Relaxed surfaces of GeGa2RhPd4 (Pbam)

Miller indices refer to the conventional cell with roughly a = 5.4 Å, b = 10.4 Å, c = 4.0 Å. A slab's termination, or an adsorbate's site, needn't be the most stable one. Unless it was free, the lattice is the bulk crystal's, which may come from another functional.

A (201) slab (16 Ga, 8 Ge, 32 Pd and 8 Rh atoms), relaxed in RPBE:
64
Lattice="9.9112 0 0 0 10.7272 0 0 0 22.3968" pbc="T T F"
Ga 8.461 7.05 7.134
Ga 3.505 9.04 7.134
Pd 1.099 7.761 7.272
Pd 6.055 8.33 7.272
Pd 3.833 6.404 7.534
Pd 8.788 9.687 7.534
Ge 6.562 0.085 7.591
Ge 1.606 5.278 7.591
Pd 4.312 1.188 8.06
Pd 9.267 4.176 8.06
Rh 6.65 5.501 8.075
Rh 1.694 10.59 8.075
Ga 9.456 1.495 8.157
Pd 6.845 2.519 8.161
Pd 1.889 2.845 8.161
Ga 4.501 3.868 8.157
Ga 5.254 6.984 9.566
Pd 7.77 7.875 9.554
Pd 2.814 8.216 9.554
Ga 0.298 9.107 9.566
Pd 0.535 6.453 9.669
Pd 5.491 9.638 9.669
Ge 3.185 0.012 10.027
Ge 8.141 5.351 10.027
Rh 3.256 5.447 10.286
Rh 8.211 10.644 10.286
Pd 0.898 1.227 10.453
Ga 6.046 1.488 10.452
Pd 3.466 2.531 10.509
Pd 8.421 2.832 10.509
Ga 1.091 3.875 10.452
Pd 5.854 4.136 10.453
Pd 6.947 6.591 11.944
Ga 1.799 6.852 11.945
Pd 4.38 7.895 11.888
Pd 9.335 8.196 11.888
Ga 6.755 9.239 11.945
Pd 1.992 9.5 11.944
Rh 4.59 0.083 12.111
Rh 9.545 5.281 12.111
Ge 4.66 5.376 12.37
Ge 9.616 10.715 12.37
Pd 7.31 1.089 12.728
Pd 2.355 4.275 12.728
Ga 2.591 1.621 12.831
Pd 0.075 2.512 12.843
Pd 5.031 2.852 12.843
Ga 7.547 3.743 12.831
Ga 8.3 6.859 14.239
Pd 1.001 7.882 14.236
Pd 5.956 8.208 14.236
Ga 3.345 9.232 14.239
Rh 1.195 0.137 14.321
Rh 6.151 5.227 14.321
Pd 3.534 6.551 14.337
Pd 8.489 9.54 14.337
Ge 1.283 5.449 14.806
Ge 6.239 10.642 14.806
Pd 4.013 1.04 14.863
Pd 8.968 4.323 14.863
Pd 6.746 2.398 15.125
Pd 1.791 2.966 15.125
Ga 9.296 1.687 15.263
Ga 4.34 3.677 15.263

A (201) slab with H added as an adsorbate (16 Ga, 8 Ge, 1 H, 32 Pd and 8 Rh atoms), relaxed in RPBE with the first 36 atoms held:
65
Lattice="9.9112 0 0 0 10.7272 0 0 0 22.3968" pbc="T T F"
Ga 8.461 7.05 5.884
Ga 3.505 9.04 5.884
Pd 1.099 7.761 6.022
Pd 6.055 8.33 6.022
Ge 6.562 0.085 6.341
Ge 1.606 5.278 6.341
Pd 3.833 6.404 6.284
Pd 8.788 9.687 6.284
Pd 4.312 1.188 6.81
Pd 9.267 4.176 6.81
Rh 6.65 5.501 6.825
Rh 1.694 10.59 6.825
Ga 9.456 1.495 6.907
Pd 6.845 2.519 6.911
Pd 1.889 2.845 6.911
Ga 4.501 3.868 6.907
Ga 5.254 6.984 8.316
Pd 7.77 7.875 8.304
Pd 2.814 8.216 8.304
Ga 0.298 9.107 8.316
Pd 0.535 6.453 8.419
Pd 5.491 9.638 8.419
Ge 3.185 0.012 8.777
Ge 8.141 5.351 8.777
Rh 3.256 5.447 9.036
Rh 8.211 10.644 9.036
Pd 0.898 1.227 9.203
Ga 6.046 1.488 9.202
Ga 1.091 3.875 9.202
Pd 5.854 4.136 9.203
Pd 3.466 2.531 9.259
Pd 8.421 2.832 9.259
Pd 4.38 7.895 10.638
Pd 9.335 8.196 10.638
Ga 1.799 6.852 10.695
Ga 6.755 9.239 10.695
Pd 6.947 6.594 10.694
Pd 1.98 9.514 10.71
Rh 4.593 0.072 10.873
Rh 9.545 5.287 10.859
Ge 4.66 5.373 11.113
Ge 9.621 10.717 11.126
Pd 7.31 1.094 11.482
Ga 2.571 1.599 11.539
Pd 2.356 4.263 11.504
Pd 0.077 2.511 11.576
Pd 5.023 2.839 11.585
Ga 7.538 3.748 11.572
Ga 8.31 6.854 12.982
Pd 0.988 7.846 12.991
Pd 5.97 8.206 12.99
Ga 3.358 9.204 12.958
Rh 1.228 0.144 13.14
Rh 6.153 5.235 13.066
Pd 3.534 6.541 13.088
Pd 8.492 9.568 13.088
Pd 3.958 1.041 13.633
Pd 8.956 4.303 13.61
Ge 1.283 5.419 13.596
Ge 6.201 10.642 13.557
Ga 9.199 1.665 13.944
Pd 6.678 2.398 13.88
Pd 1.755 2.937 13.929
Ga 4.302 3.724 13.968
H 2.195 1.1 14.378

A (100) slab (8 Ga, 4 Ge, 16 Pd and 4 Rh atoms), relaxed in RPBE:
32
Lattice="4.0966 0 0 0 10.7272 0 0 0 24.6477" pbc="T T F"
Pd 2.048 9.41 7.386
Pd 0 2.48 7.497
Ga 2.048 6.791 7.679
Ge 0 0.011 8.023
Ga 2.048 3.809 8.195
Rh 0 5.338 8.535
Pd 0 8.172 8.813
Pd 2.048 1.143 9
Ga 2.048 9.284 10.111
Pd 0 2.944 10.226
Pd 2.048 6.613 10.231
Rh 0 0.037 10.888
Ge 0 5.342 11.032
Ga 2.048 1.628 11.494
Pd 0 7.862 11.665
Pd 2.048 4.233 11.982
Pd 2.048 9.596 12.666
Pd 0 2.499 12.983
Ga 2.048 6.991 13.153
Ge 0 10.706 13.615
Rh 0 5.401 13.759
Pd 2.048 1.249 14.417
Pd 0 8.307 14.422
Ga 2.048 3.92 14.536
Pd 2.048 6.506 15.647
Pd 0 2.808 15.835
Rh 0 10.701 16.113
Ga 2.048 9.173 16.453
Ge 0 5.375 16.624
Ga 2.048 1.428 16.969
Pd 0 7.844 17.15
Pd 2.048 4.046 17.262

A (100) slab with H added as an adsorbate (16 Ga, 8 Ge, 1 H, 32 Pd and 8 Rh atoms), relaxed in RPBE with the first 42 atoms held:
65
Lattice="8.1932 0 0 0 10.7272 0 0 0 24.6477" pbc="T T F"
Pd 2.048 9.41 6.136
Pd 6.145 9.41 6.136
Pd 0 2.48 6.247
Pd 4.097 2.48 6.247
Ga 2.048 6.791 6.429
Ga 6.145 6.791 6.429
Ge 0 0.011 6.773
Ge 4.097 0.011 6.773
Ga 2.048 3.809 6.945
Ga 6.145 3.809 6.945
Rh 0 5.338 7.285
Rh 4.097 5.338 7.285
Pd 0 8.172 7.563
Pd 4.097 8.172 7.563
Pd 2.048 1.143 7.75
Pd 6.145 1.143 7.75
Ga 2.048 9.284 8.861
Ga 6.145 9.284 8.861
Pd 0 2.944 8.976
Pd 4.097 2.944 8.976
Pd 2.048 6.613 8.981
Pd 6.145 6.613 8.981
Rh 0 0.037 9.638
Rh 4.097 0.037 9.638
Ge 0 5.342 9.782
Ge 4.097 5.342 9.782
Ga 2.048 1.628 10.244
Ga 6.145 1.628 10.244
Pd 0 7.862 10.415
Pd 4.097 7.862 10.415
Pd 2.048 4.233 10.732
Pd 6.145 4.233 10.732
Pd 2.048 9.596 11.416
Pd 6.145 9.596 11.416
Pd 0 2.499 11.733
Pd 4.097 2.499 11.733
Ga 2.048 6.991 11.903
Ga 6.145 6.991 11.903
Ge 0 10.706 12.365
Ge 4.097 10.706 12.365
Rh 0 5.401 12.509
Rh 4.097 5.401 12.509
Pd 2.029 1.236 13.189
Pd 6.164 1.236 13.189
Pd 0 8.326 13.163
Pd 4.097 8.304 13.168
Ga 2.044 3.911 13.281
Ga 6.149 3.911 13.281
Pd 2.03 6.504 14.402
Pd 6.163 6.504 14.402
Pd 0 2.82 14.589
Pd 4.097 2.814 14.585
Rh 4.097 10.723 14.847
Rh 0 10.714 14.984
Ga 2.092 9.148 15.053
Ga 6.101 9.148 15.053
Ge 0 5.415 15.422
Ge 4.097 5.373 15.361
Ga 2.063 1.435 15.749
Ga 6.131 1.435 15.749
Pd 4.097 7.831 15.895
Pd 0 7.93 15.92
Pd 2.046 4.056 16.009
Pd 6.148 4.056 16.009
H 0 9.739 16.402

A (100) slab with H added as an adsorbate (16 Ga, 8 Ge, 1 H, 32 Pd and 8 Rh atoms), relaxed in RPBE with the first 42 atoms held:
65
Lattice="8.1932 0 0 0 10.7272 0 0 0 24.6477" pbc="T T F"
Pd 2.048 9.41 6.136
Pd 6.145 9.41 6.136
Pd 0 2.48 6.247
Pd 4.097 2.48 6.247
Ga 2.048 6.791 6.429
Ga 6.145 6.791 6.429
Ge 0 0.011 6.773
Ge 4.097 0.011 6.773
Ga 2.048 3.809 6.945
Ga 6.145 3.809 6.945
Rh 0 5.338 7.285
Rh 4.097 5.338 7.285
Pd 0 8.172 7.563
Pd 4.097 8.172 7.563
Pd 2.048 1.143 7.75
Pd 6.145 1.143 7.75
Ga 2.048 9.284 8.861
Ga 6.145 9.284 8.861
Pd 0 2.944 8.976
Pd 4.097 2.944 8.976
Pd 2.048 6.613 8.981
Pd 6.145 6.613 8.981
Rh 0 0.037 9.638
Rh 4.097 0.037 9.638
Ge 0 5.342 9.782
Ge 4.097 5.342 9.782
Ga 2.048 1.628 10.244
Ga 6.145 1.628 10.244
Pd 0 7.862 10.415
Pd 4.097 7.862 10.415
Pd 2.048 4.233 10.732
Pd 6.145 4.233 10.732
Pd 2.048 9.596 11.416
Pd 6.145 9.596 11.416
Pd 0 2.499 11.733
Pd 4.097 2.499 11.733
Ga 2.048 6.991 11.903
Ga 6.145 6.991 11.903
Ge 0 10.706 12.365
Ge 4.097 10.706 12.365
Rh 0 5.401 12.509
Rh 4.097 5.401 12.509
Pd 6.145 1.247 13.163
Pd 2.048 1.253 13.2
Pd 0.017 8.298 13.177
Pd 4.079 8.298 13.177
Ga 2.048 3.901 13.275
Ga 6.145 3.931 13.282
Pd 2.048 6.429 14.416
Pd 6.145 6.512 14.397
Pd 4.115 2.84 14.561
Pd 8.174 2.84 14.561
Rh 4.111 10.702 14.862
Rh 8.178 10.702 14.862
Ga 2.048 9.174 15.186
Ga 6.145 9.169 15.21
Ge 4.108 5.371 15.38
Ge 8.182 5.371 15.38
Ga 6.145 1.423 15.722
Ga 2.048 1.345 15.764
Pd 0.006 7.839 15.897
Pd 4.09 7.839 15.897
Pd 6.145 4.052 16.037
Pd 2.048 4.041 16.096
H 2.048 2.58 17.05
